Relaxed surfaces of Zr4O (P63/mmc)

Miller indices refer to the conventional cell with roughly a = 6.5 Å, c = 10.5 Å. A slab's termination, or an adsorbate's site, needn't be the most stable one. Unless it was free, the lattice is the bulk crystal's, which may come from another functional.

A (0001) slab (4 O and 16 Zr atoms), relaxed in r2SCAN with the first 10 atoms held:
20
Lattice="6.4791 0 0 -3.2396 5.6111 0 0 0 24.2077" pbc="T T F"
Zr 0 0 10.138
Zr 3.24 0 10.138
Zr -1.62 2.806 10.138
Zr 1.62 2.806 10.138
O 3.24 1.87 11.432
Zr 1.64 0.947 12.776
Zr 4.839 0.947 12.776
Zr 0 3.741 12.776
Zr 3.24 3.717 12.776
O 3.24 1.87 14.12
Zr 0 1.882 7.616
Zr 3.24 1.87 7.563
Zr -1.61 4.67 7.616
Zr 1.61 4.67 7.616
O 0 3.741 8.849
Zr 0 0 15.233
Zr 3.24 0.044 15.433
Zr 1.658 2.783 15.433
Zr 4.821 2.783 15.433
O 0 3.741 16.253

A (10-11) slab (12 O and 48 Zr atoms), relaxed in r2SCAN with the first 23 atoms held:
60
Lattice="6.4791 0 0 3.2396 11.951 0 0 0 29.2211" pbc="T T F"
O 6.479 8.703 11.813
Zr 1.599 3.908 12.454
Zr 4.88 3.908 12.454
O 6.479 2.288 12.638
Zr 1.62 0.707 12.857
Zr 4.859 0.707 12.857
Zr 3.24 6.682 12.857
Zr 6.479 6.682 12.857
O 6.479 11.076 13.075
Zr 4.88 9.456 13.259
Zr 8.078 9.456 13.259
O 6.479 4.662 13.901
Zr 3.24 2.597 14.921
Zr 6.479 2.608 14.9
Zr 1.62 5.365 15.334
Zr 4.859 5.365 15.334
Zr 3.24 11.34 15.334
Zr 6.479 11.34 15.334
Zr 6.479 8.133 15.747
Zr 3.24 8.122 15.767
O 3.24 6.068 16.767
Zr 1.64 1.274 17.408
Zr 4.839 1.274 17.408
O 3.24 4.89 7.54
Zr 4.835 6.525 7.63
Zr 8.123 6.525 7.63
O 6.479 1.831 7.941
Zr 1.618 3.4 8.044
Zr 4.861 3.4 8.044
Zr 3.24 9.284 8.006
Zr 6.479 9.265 7.975
Zr 1.578 0.278 8.377
Zr 4.901 0.278 8.377
O 3.24 7.241 8.979
Zr 6.479 5.291 9.906
Zr 3.24 5.226 10.007
Zr 3.24 2.014 10.362
Zr 6.479 2.059 10.392
Zr 4.855 8.025 10.398
Zr 8.104 8.025 10.398
Zr 3.24 10.817 10.677
Zr 6.479 10.732 10.78
O 6.479 11.611 17.586
Zr 6.479 4.043 17.774
Zr 3.24 4.06 17.846
Zr 4.877 10.03 17.858
Zr 8.081 10.03 17.858
O 3.24 8.458 17.954
Zr 4.823 6.802 18.265
Zr 8.136 6.802 18.265
O 3.24 1.994 18.848
Zr 3.24 11.834 19.782
Zr 6.479 11.936 19.84
Zr 3.24 8.723 20.151
Zr 6.479 8.706 20.185
Zr 1.648 2.718 20.272
Zr 4.831 2.718 20.272
Zr 3.24 5.609 20.553
Zr 6.479 5.487 20.679
O 6.479 3.506 21.277

A (20-23) slab (20 O and 80 Zr atoms), relaxed in r2SCAN with the first 35 atoms held:
100
Lattice="6.4791 0 0 3.2396 26.9949 0 0 0 25.311" pbc="T T F"
Zr 3.24 4.75 11.231
Zr 6.479 4.75 11.231
Zr 4.859 18.248 11.231
Zr 8.099 18.248 11.231
O 6.479 2.572 11.887
Zr 1.599 7.403 12.136
Zr 4.88 7.403 12.136
Zr 6.479 20.893 12.145
Zr 3.24 20.878 12.163
O 6.479 9.03 12.252
Zr 1.62 10.624 12.328
Zr 4.859 10.624 12.328
Zr 3.24 24.122 12.328
Zr 6.479 24.122 12.328
O 3.24 12.219 12.403
Zr 3.24 0.355 12.511
Zr 6.479 0.37 12.492
Zr 4.839 13.845 12.52
Zr 8.119 13.845 12.52
O 3.24 18.676 12.769
Zr 1.62 3.001 13.424
Zr 4.859 3.001 13.424
Zr 3.24 16.498 13.424
Zr 6.479 16.498 13.424
O 3.24 14.32 14.08
Zr 6.479 5.646 14.338
Zr 4.839 19.151 14.329
Zr 8.119 19.151 14.329
Zr 3.24 5.631 14.357
O 3.24 20.778 14.445
Zr 3.24 8.875 14.521
Zr 6.479 8.875 14.521
Zr 4.859 22.372 14.521
Zr 8.099 22.372 14.521
O 6.479 23.967 14.597
O 3.24 5.908 7.826
O 3.24 12.598 7.756
O 6.479 15.668 7.855
Zr 6.479 24.2 7.908
Zr 1.691 10.969 7.997
Zr 4.788 10.969 7.997
Zr 3.24 24.465 7.961
Zr 3.24 0.506 8.057
Zr 6.479 0.523 8.088
Zr 3.24 3.86 8.119
Zr 4.862 14.108 8.103
Zr 8.096 14.108 8.103
Zr 6.479 3.716 8.25
Zr 4.905 17.307 8.219
Zr 8.053 17.307 8.219
O 6.479 22.113 8.517
Zr 6.479 20.004 8.913
Zr 1.604 6.474 8.998
Zr 4.875 6.474 8.998
Zr 3.24 19.857 9.023
O 6.479 17.782 9.687
Zr 6.479 9.104 9.978
Zr 3.24 9.237 9.964
Zr 4.84 22.606 9.955
Zr 8.118 22.606 9.955
Zr 6.479 12.335 10.124
O 6.479 24.233 10.104
Zr 4.872 25.854 10.119
Zr 8.086 25.854 10.119
Zr 3.24 12.446 10.188
Zr 3.24 15.695 10.249
O 6.479 0.435 10.294
Zr 1.579 2.121 10.279
Zr 4.9 2.121 10.279
Zr 6.479 15.58 10.343
O 6.479 6.935 10.54
Zr 3.24 12.128 14.686
Zr 4.882 25.605 14.666
Zr 8.076 25.605 14.666
Zr 6.479 12.103 14.823
O 3.24 3.459 14.986
Zr 3.24 1.263 15.54
Zr 6.479 1.264 15.65
Zr 4.829 14.768 15.655
Zr 8.13 14.768 15.655
O 6.479 26.078 16.209
Zr 3.24 17.486 16.387
Zr 1.636 3.913 16.451
Zr 4.843 3.913 16.451
Zr 1.617 7.102 16.565
Zr 4.863 7.102 16.565
Zr 6.479 17.266 16.551
Zr 6.479 20.62 16.609
Zr 3.24 20.668 16.601
O 3.24 5.532 16.792
Zr 1.621 10.247 16.797
Zr 4.858 10.247 16.797
Zr 6.479 23.894 16.828
Zr 3.24 23.935 16.859
O 6.479 8.636 16.959
O 6.479 15.229 17.093
Zr 3.24 12.886 17.624
Zr 4.869 26.542 17.602
Zr 8.089 26.542 17.602
Zr 6.479 13.21 17.661

A (10-11) slab (12 O and 48 Zr atoms), relaxed in r2SCAN with the first 20 atoms held:
60
Lattice="6.4791 0 0 3.2396 11.951 0 0 0 28.8631" pbc="T T F"
Zr 3.24 2.597 12.475
Zr 6.479 2.608 12.454
Zr 1.62 5.365 12.888
Zr 4.859 5.365 12.888
Zr 3.24 11.34 12.888
Zr 6.479 11.34 12.888
Zr 3.24 8.122 13.322
Zr 6.479 8.133 13.301
O 3.24 6.068 14.321
Zr 1.64 1.274 14.963
Zr 4.839 1.274 14.963
O 6.479 11.604 15.147
Zr 3.24 4.048 15.365
Zr 6.479 4.048 15.365
Zr 4.859 10.023 15.365
Zr 8.099 10.023 15.365
O 3.24 8.442 15.583
Zr 4.839 6.821 15.767
Zr 8.119 6.821 15.767
O 3.24 2.027 16.409
Zr 3.24 5.213 7.622
Zr 6.479 5.245 7.629
Zr 3.24 2.041 8.03
Zr 4.885 7.916 8.032
Zr 8.074 7.916 8.032
Zr 6.479 2.026 8.068
Zr 6.479 10.74 8.382
Zr 3.24 10.799 8.398
O 6.479 8.745 9.382
Zr 1.582 3.96 9.96
Zr 4.897 3.96 9.96
O 6.479 2.282 10.252
Zr 1.634 0.703 10.35
Zr 4.845 0.703 10.35
Zr 3.24 6.699 10.389
Zr 6.479 6.684 10.426
O 6.479 11.076 10.638
Zr 4.871 9.466 10.796
Zr 8.087 9.466 10.796
O 6.479 4.675 11.477
Zr 3.24 11.883 17.437
Zr 6.479 11.915 17.445
Zr 1.605 2.671 17.836
Zr 4.874 2.671 17.836
Zr 3.24 8.751 17.837
Zr 6.479 8.742 17.852
Zr 6.479 5.508 18.201
Zr 3.24 5.423 18.295
O 6.479 3.523 19.232
Zr 4.821 10.508 19.958
Zr 8.137 10.508 19.958
Zr 4.861 7.35 20.121
Zr 8.097 7.35 20.121
Zr 3.24 1.592 20.249
O 3.24 8.841 20.273
Zr 6.479 1.546 20.371
Zr 1.587 4.232 20.614
Zr 4.892 4.232 20.614
O 6.479 5.884 20.658
O 3.24 11.524 20.92

A (20-23) slab (20 O and 80 Zr atoms), relaxed in r2SCAN with the first 34 atoms held:
100
Lattice="6.4791 0 0 3.2396 26.9949 0 0 0 25.9664" pbc="T T F"
Zr 1.64 5.596 10.982
Zr 4.839 5.596 10.982
Zr 3.24 19.116 10.954
Zr 6.479 19.101 10.973
O 3.24 10.427 11.231
Zr 3.24 8.249 11.887
Zr 6.479 8.249 11.887
Zr 4.859 21.747 11.887
Zr 8.099 21.747 11.887
O 3.24 6.071 12.542
Zr 1.64 10.902 12.791
Zr 4.839 10.902 12.791
Zr 3.24 24.392 12.8
Zr 6.479 24.377 12.819
O 3.24 12.528 12.908
Zr 3.24 0.626 12.983
Zr 6.479 0.626 12.983
Zr 4.859 14.123 12.983
Zr 8.099 14.123 12.983
Zr 3.24 3.869 13.148
O 6.479 15.718 13.059
Zr 6.479 3.854 13.166
Zr 4.88 17.344 13.175
Zr 8.078 17.344 13.175
O 6.479 22.175 13.424
Zr 1.62 6.5 14.08
Zr 4.859 6.5 14.08
Zr 3.24 19.997 14.08
Zr 6.479 19.997 14.08
O 6.479 17.819 14.735
Zr 3.24 9.145 14.994
Zr 6.479 9.13 15.012
Zr 4.88 22.65 14.984
Zr 8.078 22.65 14.984
Zr 4.845 25.169 7.702
Zr 8.113 25.169 7.702
Zr 3.24 0.79 8.441
O 6.479 16.101 8.405
Zr 6.479 0.816 8.468
O 6.479 9.468 8.459
O 3.24 19.204 8.513
Zr 4.918 14.488 8.65
Zr 8.04 14.488 8.65
Zr 3.24 4.071 8.737
Zr 6.479 4.105 8.709
Zr 6.479 7.427 8.82
Zr 4.861 17.632 8.754
Zr 8.098 17.632 8.754
Zr 3.24 7.227 8.942
Zr 4.837 20.833 8.853
Zr 8.121 20.833 8.853
O 3.24 25.65 9.102
Zr 1.631 9.993 9.662
Zr 4.848 9.993 9.662
Zr 6.479 23.472 9.66
Zr 3.24 23.471 9.761
O 3.24 21.281 10.327
Zr 3.24 12.604 10.633
Zr 6.479 12.738 10.624
Zr 4.838 26.12 10.641
Zr 8.12 26.12 10.641
O 6.479 0.763 10.726
Zr 1.606 2.351 10.73
Zr 4.873 2.351 10.73
Zr 3.24 15.863 10.776
Zr 6.479 15.924 10.84
O 3.24 3.905 10.93
O 6.479 24.307 15.013
O 6.479 0.515 15.208
Zr 6.479 12.344 15.157
Zr 3.24 12.374 15.156
Zr 4.846 25.89 15.178
Zr 8.112 25.89 15.178
Zr 6.479 15.631 15.341
Zr 1.637 2.138 15.361
Zr 4.842 2.138 15.361
Zr 3.24 15.617 15.469
O 6.479 6.949 15.634
Zr 3.24 4.882 16.305
Zr 4.889 18.281 16.307
Zr 8.069 18.281 16.307
Zr 6.479 4.734 16.401
O 6.479 2.626 16.8
Zr 6.479 21.012 17.04
Zr 1.599 7.435 17.09
Zr 4.88 7.435 17.09
Zr 1.624 10.621 17.217
Zr 4.855 10.621 17.217
Zr 3.24 20.8 17.204
Zr 3.24 24.217 17.247
Zr 6.479 24.213 17.206
Zr 3.24 0.273 17.345
Zr 6.479 0.531 17.402
O 6.479 9.05 17.446
Zr 4.862 13.755 17.433
Zr 8.096 13.755 17.433
O 3.24 12.148 17.602
O 3.24 18.753 17.736
Zr 6.479 16.391 18.279
Zr 3.24 16.729 18.31

A (10-12) slab (12 O and 48 Zr atoms), relaxed in r2SCAN with the first 25 atoms held:
60
Lattice="6.4791 0 0 0 15.4039 0 0 0 26.1924" pbc="T T F"
O 0 13.565 11.005
Zr 0 3.614 11.344
Zr 3.24 3.614 11.344
Zr 0 11.316 11.344
Zr 3.24 11.316 11.344
O 0 9.067 11.682
Zr 0 6.801 11.968
Zr 3.24 6.784 11.984
Zr 1.599 13.813 12.617
Zr 4.88 13.813 12.617
O 0 0.003 12.964
Zr 1.62 1.57 13.266
Zr 4.859 1.57 13.266
Zr 1.62 9.272 13.266
Zr 4.859 9.272 13.266
O 3.24 3.138 13.567
Zr 1.64 4.731 13.914
Zr 4.839 4.731 13.914
Zr 0 11.76 14.547
Zr 3.24 11.743 14.563
O 3.24 9.477 14.849
Zr 0 7.228 15.187
Zr 3.24 7.228 15.187
Zr 0 14.93 15.187
Zr 3.24 14.93 15.187
Zr 3.24 15.172 7.634
Zr 0 0.051 7.693
Zr 0 7.748 7.671
Zr 3.24 7.786 7.723
O 3.24 13.08 7.897
Zr 3.24 10.999 8.065
Zr 0 10.726 8.259
Zr 1.625 2.5 8.936
Zr 4.854 2.5 8.936
O 3.24 4.063 9.005
Zr 1.696 5.691 9.383
Zr 4.783 5.691 9.383
Zr 1.591 13.339 9.383
Zr 4.888 13.339 9.383
O 0 7.157 9.755
Zr 1.568 8.855 10.071
Zr 4.911 8.855 10.071
Zr 3.24 0.398 10.638
Zr 0 0.404 10.725
O 3.24 4.936 15.553
Zr 0 2.595 15.822
Zr 3.24 2.708 15.79
Zr 1.671 9.712 16.465
Zr 4.808 9.712 16.465
O 3.24 11.357 16.913
Zr 1.623 12.914 16.942
Zr 4.856 12.914 16.942
Zr 1.621 5.18 17.158
Zr 4.858 5.18 17.158
Zr 1.58 0.586 17.538
Zr 4.899 0.586 17.538
O 0 14.367 17.53
Zr 3.24 7.655 18.209
Zr 0 7.534 18.263
O 0 5.478 18.459

A (11-22) slab (16 O and 64 Zr atoms), relaxed in r2SCAN with the first 32 atoms held:
80
Lattice="11.2222 0 0 0 12.3823 0 0 0 26.0427" pbc="T T F"
O 7.481 0.003 10.964
O 9.352 6.194 10.964
Zr 0 1.106 11.641
Zr 5.611 1.106 11.641
Zr 10.275 4.212 11.624
Zr 0 7.297 11.641
Zr 5.611 7.297 11.641
Zr 6.558 10.403 11.624
Zr 4.664 4.191 11.658
Zr 0.947 10.382 11.658
O 3.741 2.208 12.318
O 1.87 8.399 12.318
Zr 2.806 0.258 13.021
Zr 8.417 0.258 13.021
Zr 1.894 3.354 13.021
Zr 7.481 3.354 13.021
Zr 2.806 6.449 13.021
Zr 8.417 6.449 13.021
Zr 3.717 9.545 13.021
Zr 9.352 9.545 13.021
O 3.741 4.499 13.725
O 1.87 10.69 13.725
Zr 4.664 2.517 14.384
Zr 10.275 2.495 14.419
Zr 0 5.602 14.402
Zr 5.611 5.602 14.402
Zr 0.947 8.708 14.384
Zr 6.558 8.687 14.419
Zr 0 11.793 14.402
Zr 5.611 11.793 14.402
O 9.352 0.513 15.079
O 7.481 6.704 15.079
Zr 3.593 0.576 7.717
Zr 2.018 6.767 7.717
Zr 2.825 3.673 7.827
Zr 2.786 9.864 7.827
O 1.73 1.744 8.132
O 3.881 7.935 8.132
Zr 5.451 2.659 8.871
Zr 0.161 8.85 8.871
Zr 0.038 2.854 9.035
Zr 10.288 5.854 9.004
Zr 4.644 6.008 9.006
Zr 5.573 9.045 9.035
Zr 6.545 12.045 9.004
Zr 0.967 12.199 9.006
O 9.304 3.883 9.436
O 7.53 10.074 9.436
Zr 1.801 5.147 10.241
Zr 3.81 11.339 10.241
Zr 2.769 1.975 10.334
Zr 8.418 1.979 10.255
Zr 7.466 5.05 10.299
Zr 2.842 8.166 10.334
Zr 8.415 8.17 10.255
Zr 9.367 11.241 10.299
Zr 7.45 1.633 15.712
Zr 1.823 1.658 15.733
Zr 2.844 4.805 15.701
Zr 8.334 4.754 15.748
Zr 3.788 7.85 15.733
Zr 9.383 7.824 15.712
Zr 8.5 10.945 15.748
Zr 2.767 10.996 15.701
O 9.26 2.77 16.434
O 7.573 8.961 16.434
O 1.065 5.33 16.571
O 4.546 11.521 16.571
Zr 10.182 0.856 17.126
Zr 5.678 4.023 17.072
Zr 6.651 7.047 17.126
Zr 11.155 10.214 17.072
Zr 4.88 1.058 17.152
Zr 10.899 3.972 17.202
Zr 0.731 7.249 17.152
Zr 5.935 10.163 17.202
Zr 8.142 2.989 18.337
Zr 8.691 9.18 18.337
Zr 9.076 6.06 18.383
Zr 7.757 12.251 18.383

A (11-21) slab (16 O and 64 Zr atoms), relaxed in r2SCAN with the first 26 atoms held:
80
Lattice="11.2222 0 0 5.6111 11.038 0 0 0 27.4267" pbc="T T F"
O 7.481 9.422 11.77
Zr 4.664 5.194 12.145
Zr 10.275 5.182 12.184
Zr 9.328 10.707 12.165
Zr 14.963 10.707 12.165
O 1.87 0.954 12.559
Zr 5.611 2.191 12.939
Zr 11.222 2.191 12.939
Zr 8.417 7.71 12.939
Zr 14.028 7.71 12.939
O 9.352 3.428 13.319
Zr 7.505 4.713 13.713
Zr 13.093 4.713 13.713
Zr 6.558 10.238 13.694
Zr 12.169 10.226 13.733
O 9.352 5.998 14.108
Zr 2.806 1.716 14.488
Zr 8.417 1.716 14.488
Zr 5.611 7.235 14.488
Zr 11.222 7.235 14.488
O 13.093 8.472 14.867
Zr 10.275 4.244 15.242
Zr 4.664 4.232 15.281
Zr 9.352 9.757 15.262
Zr 14.939 9.757 15.262
O 7.481 0.004 15.656
Zr 11.763 1.244 7.731
Zr 7.871 6.792 7.697
O 9.675 7.79 8.028
Zr 5.874 9.113 8.401
Zr 11.176 9.304 8.379
Zr 2.602 3.636 8.495
Zr 8.644 3.704 8.562
O 13.076 10.226 8.72
Zr 3.427 0.67 8.98
Zr 9.183 0.583 9.102
Zr 10.662 6.199 9.095
Zr 4.79 6.135 9.155
O 7.461 2.027 9.304
Zr 5.651 3.193 9.794
Zr 13.938 8.583 9.844
Zr 11.226 3.091 9.946
Zr 8.527 8.721 9.873
O 3.74 4.406 10.202
Zr 6.362 0.265 10.428
Zr 0.923 0.13 10.638
Zr 7.509 5.733 10.557
Zr 13.116 5.606 10.796
O 3.743 6.927 10.992
Zr 5.621 8.196 11.344
Zr 2.881 2.612 11.383
Zr 8.357 2.673 11.414
Zr 11.273 8.19 11.407
Zr 8.406 6.774 16.017
Zr 5.644 1.264 16.074
Zr 14.01 6.796 16.064
Zr 11.211 1.203 16.186
O 3.786 2.481 16.386
Zr 1.929 3.733 16.81
Zr 7.481 3.79 16.832
Zr 12.122 9.303 16.757
Zr 6.529 9.243 16.958
O 3.764 5.048 17.182
Zr 8.382 0.725 17.541
Zr 5.578 6.346 17.53
Zr 11.207 6.277 17.615
Zr 2.968 0.772 17.66
O 7.431 7.449 18.036
O 10.196 1.412 18.271
Zr 4.689 3.363 18.308
Zr 14.754 8.808 18.334
Zr 10.564 3.421 18.36
Zr 9.299 8.784 18.371
O 7.607 10.074 18.653
Zr 8.392 5.815 18.922
Zr 5.689 0.225 19.024
Zr 13.944 5.791 18.996
Zr 0.415 0.277 19.176
Zr 11.987 8.274 19.633
Zr 2.191 2.782 19.764

A (21-30) slab (20 O and 80 Zr atoms), relaxed in r2SCAN:
100
Lattice="10.5519 0 0 0 17.1422 0 0 0 25.604" pbc="T T F"
Zr 5.424 5.967 7.827
Zr 10.398 14.46 7.893
Zr 7.793 3.845 7.996
Zr 8.031 12.274 8.061
O 9.338 2.425 8.248
Zr 2.748 2.701 8.336
Zr 2.6 11.381 8.255
O 6.495 2.307 8.433
Zr 10.383 0.525 8.488
Zr 5.096 0.713 8.495
Zr 5.416 9.15 8.669
Zr 10.533 9.347 8.713
O 1.197 15.887 8.76
Zr 7.97 15.682 8.86
Zr 7.901 7.225 9.037
O 4.008 16.04 8.97
Zr 2.707 14.296 9.228
Zr 2.723 5.551 9.369
Zr 0.08 3.528 9.617
Zr 5.231 12.149 9.606
Zr 5.218 3.643 9.713
Zr 0.076 12.219 9.725
Zr 7.894 1.479 9.933
Zr 2.515 0.166 10.029
Zr 2.675 8.782 10.195
Zr 7.945 10.446 10.186
O 9.266 8.572 10.29
O 6.631 8.561 10.38
Zr 5.377 15.468 10.59
Zr 0.018 6.777 10.719
Zr 0.008 15.38 10.744
Zr 5.251 6.77 10.759
Zr 7.869 4.875 10.923
Zr 7.979 13.537 10.929
O 1.277 4.982 10.978
O 3.944 4.971 11.175
Zr 2.628 11.715 11.436
Zr 2.597 3.179 11.46
Zr 0.039 1.213 11.67
Zr 5.196 1.222 11.738
Zr 5.244 9.825 11.691
Zr 0.041 9.791 11.797
Zr 7.947 7.98 12.102
Zr 7.937 16.479 12.22
O 6.593 14.649 12.391
Zr 2.697 14.772 12.362
Zr 2.561 6.161 12.548
O 9.3 14.667 12.454
Zr 10.495 4.265 12.719
Zr 5.272 12.866 12.671
Zr 5.219 4.306 12.885
Zr 10.548 12.848 12.933
Zr 7.837 2.41 13.056
O 4.024 11.047 13.15
Zr 7.972 10.941 13.242
O 1.317 11.065 13.213
Zr 2.661 9.234 13.384
Zr 2.671 0.591 13.502
Zr 5.317 15.923 13.807
Zr 10.472 7.35 13.866
Zr 5.315 7.358 13.934
Zr 10.52 15.889 13.913
Zr 7.873 5.392 14.144
Zr 7.904 13.998 14.168
O 9.22 3.6 14.429
O 6.553 3.589 14.626
Zr 2.593 3.696 14.681
Zr 2.704 12.177 14.675
Zr 10.527 1.801 14.845
Zr 5.294 1.794 14.885
Zr 5.284 10.334 14.86
Zr 0.101 10.245 15.014
O 1.355 0.01 15.224
O 3.991 -0.001 15.314
Zr 2.669 15.267 15.418
Zr 7.951 16.932 15.409
Zr 7.791 8.406 15.575
Zr 2.618 7.092 15.671
Zr 10.494 4.928 15.891
Zr 5.352 13.495 15.879
Zr 5.356 5.043 15.987
Zr 10.506 13.565 15.998
Zr 7.999 3.02 16.235
Zr 7.983 11.418 16.376
Zr 2.625 1.346 16.567
O 9.284 9.674 16.634
Zr 2.694 10.031 16.744
O 6.473 9.826 16.844
Zr 5.257 16.367 16.891
Zr 0.14 16.563 16.935
Zr 10.372 7.858 17.109
Zr 5.107 8.046 17.116
O 1.219 6.264 17.171
Zr 8.024 5.87 17.268
Zr 7.876 14.332 17.349
O 4.062 6.146 17.356
Zr 2.755 13.44 17.543
Zr 2.517 4.726 17.608
Zr 5.122 11.253 17.711
Zr 0.149 2.604 17.777

A (10-13) slab (16 O and 64 Zr atoms), relaxed in r2SCAN with the first 32 atoms held:
80
Lattice="6.4791 0 0 3.2396 19.8671 0 0 0 26.9207" pbc="T T F"
O 3.24 18.813 11.371
Zr 3.24 5.788 11.722
Zr 6.479 5.808 11.709
O 6.479 8.087 11.867
Zr 1.62 0.425 11.97
Zr 4.859 0.425 11.97
Zr 3.24 10.359 11.97
Zr 6.479 10.359 11.97
O 6.479 12.631 12.073
Zr 3.24 14.929 12.219
Zr 6.479 14.909 12.231
O 3.24 1.905 12.57
Zr 1.64 3.401 13.218
Zr 4.839 3.401 13.218
Zr 1.62 7.981 13.46
Zr 4.859 7.981 13.46
Zr 3.24 17.915 13.46
Zr 6.479 17.915 13.46
Zr 4.88 12.562 13.702
Zr 8.078 12.562 13.702
O 6.479 14.058 14.351
Zr 6.479 1.034 14.702
Zr 3.24 1.054 14.69
O 3.24 3.332 14.848
Zr 3.24 5.604 14.95
Zr 6.479 5.604 14.95
Zr 4.859 15.538 14.95
Zr 8.099 15.538 14.95
O 3.24 7.876 15.053
Zr 3.24 10.155 15.211
Zr 6.479 10.175 15.199
O 3.24 17.017 15.55
Zr 4.863 17.521 7.68
Zr 8.095 17.521 7.68
Zr 1.668 2.227 7.988
Zr 4.812 2.227 7.988
O 3.24 3.808 8.307
Zr 3.24 10.778 8.841
Zr 6.479 10.598 8.921
Zr 3.24 15.059 8.928
O 3.24 12.94 8.981
Zr 6.479 15.239 8.958
O 3.24 17.356 9.117
Zr 1.617 5.121 9.162
Zr 4.862 5.121 9.162
Zr 6.479 19.693 9.152
Zr 3.24 19.649 9.287
O 6.479 6.654 9.497
Zr 1.568 8.197 10.225
Zr 4.911 8.197 10.225
Zr 3.24 2.801 10.525
Zr 6.479 2.789 10.484
Zr 4.883 12.718 10.452
Zr 8.076 12.718 10.452
Zr 4.822 17.254 10.759
Zr 8.137 17.254 10.759
Zr 4.869 18.61 16.184
Zr 8.089 18.61 16.184
Zr 6.479 13.076 16.366
Zr 3.24 13.181 16.425
Zr 1.646 3.144 16.469
Zr 4.833 3.144 16.469
Zr 1.675 7.779 16.679
Zr 4.805 7.779 16.679
O 3.24 9.377 17.321
Zr 6.479 16.103 17.596
Zr 3.24 16.434 17.709
O 3.24 18.582 17.701
Zr 3.24 0.874 17.803
Zr 6.479 0.888 17.95
O 6.479 3.081 17.936
Zr 4.934 10.739 17.982
Zr 8.024 10.739 17.982
Zr 3.24 5.542 18.06
Zr 6.479 5.174 18.181
O 6.479 12.266 18.606
Zr 4.898 13.835 18.788
Zr 8.06 13.835 18.788
Zr 6.479 8.311 19.182
Zr 3.24 8.373 19.252

A (10-13) slab (16 O and 64 Zr atoms), relaxed in r2SCAN with the first 32 atoms held:
80
Lattice="6.4791 0 0 3.2396 19.8671 0 0 0 26.6786" pbc="T T F"
O 6.479 14.058 11.371
Zr 6.479 1.034 11.722
Zr 3.24 1.054 11.709
O 3.24 3.332 11.867
Zr 3.24 5.604 11.97
Zr 6.479 5.604 11.97
Zr 4.859 15.538 11.97
Zr 8.099 15.538 11.97
O 3.24 7.876 12.073
Zr 3.24 10.155 12.231
Zr 6.479 10.175 12.219
O 3.24 17.017 12.57
Zr 4.839 18.514 13.218
Zr 8.119 18.514 13.218
Zr 1.62 3.227 13.46
Zr 4.859 3.227 13.46
Zr 3.24 13.161 13.46
Zr 6.479 13.161 13.46
Zr 1.64 7.808 13.702
Zr 4.839 7.808 13.702
O 3.24 9.304 14.351
Zr 6.479 16.147 14.702
Zr 3.24 16.167 14.69
O 3.24 18.445 14.848
Zr 3.24 0.85 14.95
Zr 6.479 0.85 14.95
Zr 4.859 10.784 14.95
Zr 8.099 10.784 14.95
O 6.479 3.122 15.053
Zr 3.24 5.421 15.199
Zr 6.479 5.401 15.211
O 6.479 12.263 15.55
Zr 3.24 2.836 7.673
Zr 6.479 2.891 7.73
Zr 4.864 12.75 7.682
Zr 8.094 12.75 7.682
Zr 4.79 17.256 8.026
Zr 8.169 17.256 8.026
O 3.24 18.815 8.286
Zr 6.479 6.034 8.679
Zr 1.542 0.479 8.936
Zr 4.937 0.479 8.936
Zr 3.24 5.69 8.86
Zr 6.479 10.275 8.914
O 6.479 8.147 8.952
Zr 3.24 10.475 8.953
O 6.479 12.573 9.12
Zr 3.24 14.872 9.198
Zr 6.479 14.866 9.307
O 3.24 1.839 9.6
Zr 1.674 3.444 10.239
Zr 4.805 3.444 10.239
Zr 6.479 17.909 10.449
Zr 1.635 7.943 10.454
Zr 4.844 7.943 10.454
Zr 3.24 17.985 10.514
Zr 4.901 12.48 10.769
Zr 8.058 12.48 10.769
Zr 4.851 13.836 16.207
Zr 8.107 13.836 16.207
Zr 3.24 8.39 16.355
Zr 6.479 8.449 16.4
Zr 4.82 18.276 16.475
Zr 8.138 18.276 16.475
Zr 1.565 3.019 16.699
Zr 4.915 3.019 16.699
O 6.479 4.563 17.421
Zr 3.24 11.28 17.636
Zr 6.479 11.623 17.713
O 6.479 13.772 17.724
Zr 1.613 6.102 17.753
Zr 4.866 6.102 17.753
Zr 3.24 15.974 17.789
Zr 6.479 15.953 17.929
O 6.479 18.131 17.886
Zr 3.24 0.411 18.044
Zr 6.479 0.608 17.998
O 3.24 7.407 18.582
Zr 1.642 8.996 18.848
Zr 4.837 8.996 18.848
